Relaxed structures: In0.3125Ga0.6875Sb/Al0.5Ga0.5Sb on In0.25Al0.75Sb(001)

Each layer is strained to the substrate's lattice, and an alloy is one quasirandom cell.

Bulk Al0.5Ga0.5Sb, strained in its (001) plane (Al0.5Ga0.5Sb), relaxed in r2SCAN+rVV10:
{"group": "C2", "cell": {"a": 12.51, "b": 12.51, "c": 12.06, "beta": 90.0}, "sites": [["Al", "4c", 0.125, 0.8746, 0.1257], ["Al", "4c", 0.1251, 0.3754, 0.1254], ["Al", "4c", 0.1254, 0.125, 0.3755], ["Al", "4c", 0.1255, 0.125, 0.8744], ["Ga", "4c", 0.1245, 0.625, 0.8744], ["Ga", "4c", 0.1245, 0.625, 0.3756], ["Ga", "4c", 0.125, 0.3755, 0.6244], ["Ga", "4c", 0.125, 0.8745, 0.6243], ["Sb", "2a", 0, 0.25, 0], ["Sb", "2a", 0, 0.7489, 0], ["Sb", "2b", 0, 0.2512, 0.5], ["Sb", "2b", 0, 0.7499, 0.5], ["Sb", "4c", 0.0005, 0.5006, 0.7491], ["Sb", "4c", 0.0006, 0.9994, 0.7491], ["Sb", "4c", 0.2488, 0.75, 0.7499], ["Sb", "4c", 0.2494, 0.4995, 0.4993], ["Sb", "4c", 0.2494, 0.5005, 0.9993], ["Sb", "4c", 0.2499, 0.75, 0.2516]]}

A superlattice of the two layers (12 Al, 27 Ga, 9 In and 48 Sb atoms), relaxed in r2SCAN:
96
Lattice="8.8459 0 0 0 8.8459 0 0 0 36.7782" pbc="T T T"
In 0.024 4.44 0.829
Ga 4.397 4.45 0.832
In 0.03 8.827 0.824
In 4.397 8.834 0.826
Sb 6.545 4.508 2.376
Sb 2.297 4.426 2.481
Sb 6.637 8.758 2.461
Sb 2.214 0.004 2.567
Ga 2.233 2.233 4.026
In 6.624 2.233 4.001
Ga 2.228 6.618 4.015
Ga 6.618 6.612 3.973
Sb 4.445 6.632 5.503
Sb 8.823 6.617 5.478
Sb 0.085 2.223 5.588
Sb 4.346 2.212 5.613
Ga 4.428 4.454 7.033
Ga 8.84 4.453 7.029
Ga 4.427 8.812 7.035
Ga 8.839 8.811 7.031
Sb 6.633 4.423 8.538
Sb 2.211 4.516 8.482
Sb 2.222 8.745 8.504
Sb 6.618 0 8.562
In 2.228 2.221 10.076
Ga 6.611 2.229 10.066
Ga 2.231 6.614 10.054
Ga 6.616 6.618 10.057
Sb 0.014 6.632 11.496
Sb 8.747 2.208 11.615
Sb 4.409 6.554 11.581
Sb 4.514 2.302 11.696
In 0.007 4.463 13.244
Ga 4.422 4.468 13.233
In 0.009 8.801 13.248
In 4.42 8.813 13.243
Sb 6.542 4.54 14.814
Sb 2.307 4.426 14.864
Sb 6.635 8.729 14.914
Sb 2.218 0.004 14.963
Ga 2.239 2.24 16.418
In 6.622 2.239 16.401
Ga 2.233 6.612 16.413
Ga 6.612 6.605 16.454
Sb 0.01 6.603 17.908
Sb 0.09 2.243 17.975
Sb 4.346 2.217 18.02
Sb 4.412 6.629 17.955
Al 0.019 8.83 19.425
Ga 0.02 4.442 19.462
Ga 4.404 4.441 19.476
Ga 4.404 8.829 19.465
Sb 6.638 4.43 20.941
Sb 6.634 8.838 20.933
Sb 2.208 4.441 20.982
Sb 2.211 8.828 20.972
Al 6.633 2.211 22.448
Ga 6.632 6.632 22.443
Al 2.212 2.212 22.459
Al 2.212 6.634 22.489
Sb 4.426 2.219 23.967
Sb 8.843 2.21 23.963
Sb 4.443 6.629 23.968
Sb 8.825 6.636 23.964
Ga 4.434 4.427 25.47
Al 8.84 4.425 25.468
Al 4.431 8.845 25.474
Al 8.838 8.844 25.473
Sb 6.635 0.001 26.985
Sb 2.221 4.433 26.963
Sb 6.628 4.421 26.978
Sb 2.211 8.834 26.97
Al 2.212 2.212 28.469
Ga 6.632 2.214 28.473
Ga 2.214 6.63 28.473
Ga 6.633 6.632 28.473
Sb 4.434 2.209 29.964
Sb 8.833 2.213 29.97
Sb 4.425 6.636 29.962
Sb 8.845 6.633 29.967
Ga 4.431 4.423 31.444
Al 8.839 0 31.49
Ga 8.838 4.425 31.451
Ga 4.432 8.845 31.455
Sb 2.215 4.413 32.922
Sb 2.242 0.011 32.966
Sb 6.63 4.427 32.95
Sb 6.604 8.838 32.994
Al 2.233 6.615 34.424
Al 2.235 2.232 34.468
Al 6.609 2.229 34.485
Ga 6.607 6.612 34.469
Sb 0.006 2.213 35.924
Sb 0.013 6.631 35.883
Sb 4.415 2.311 36.024
Sb 4.404 6.545 35.979
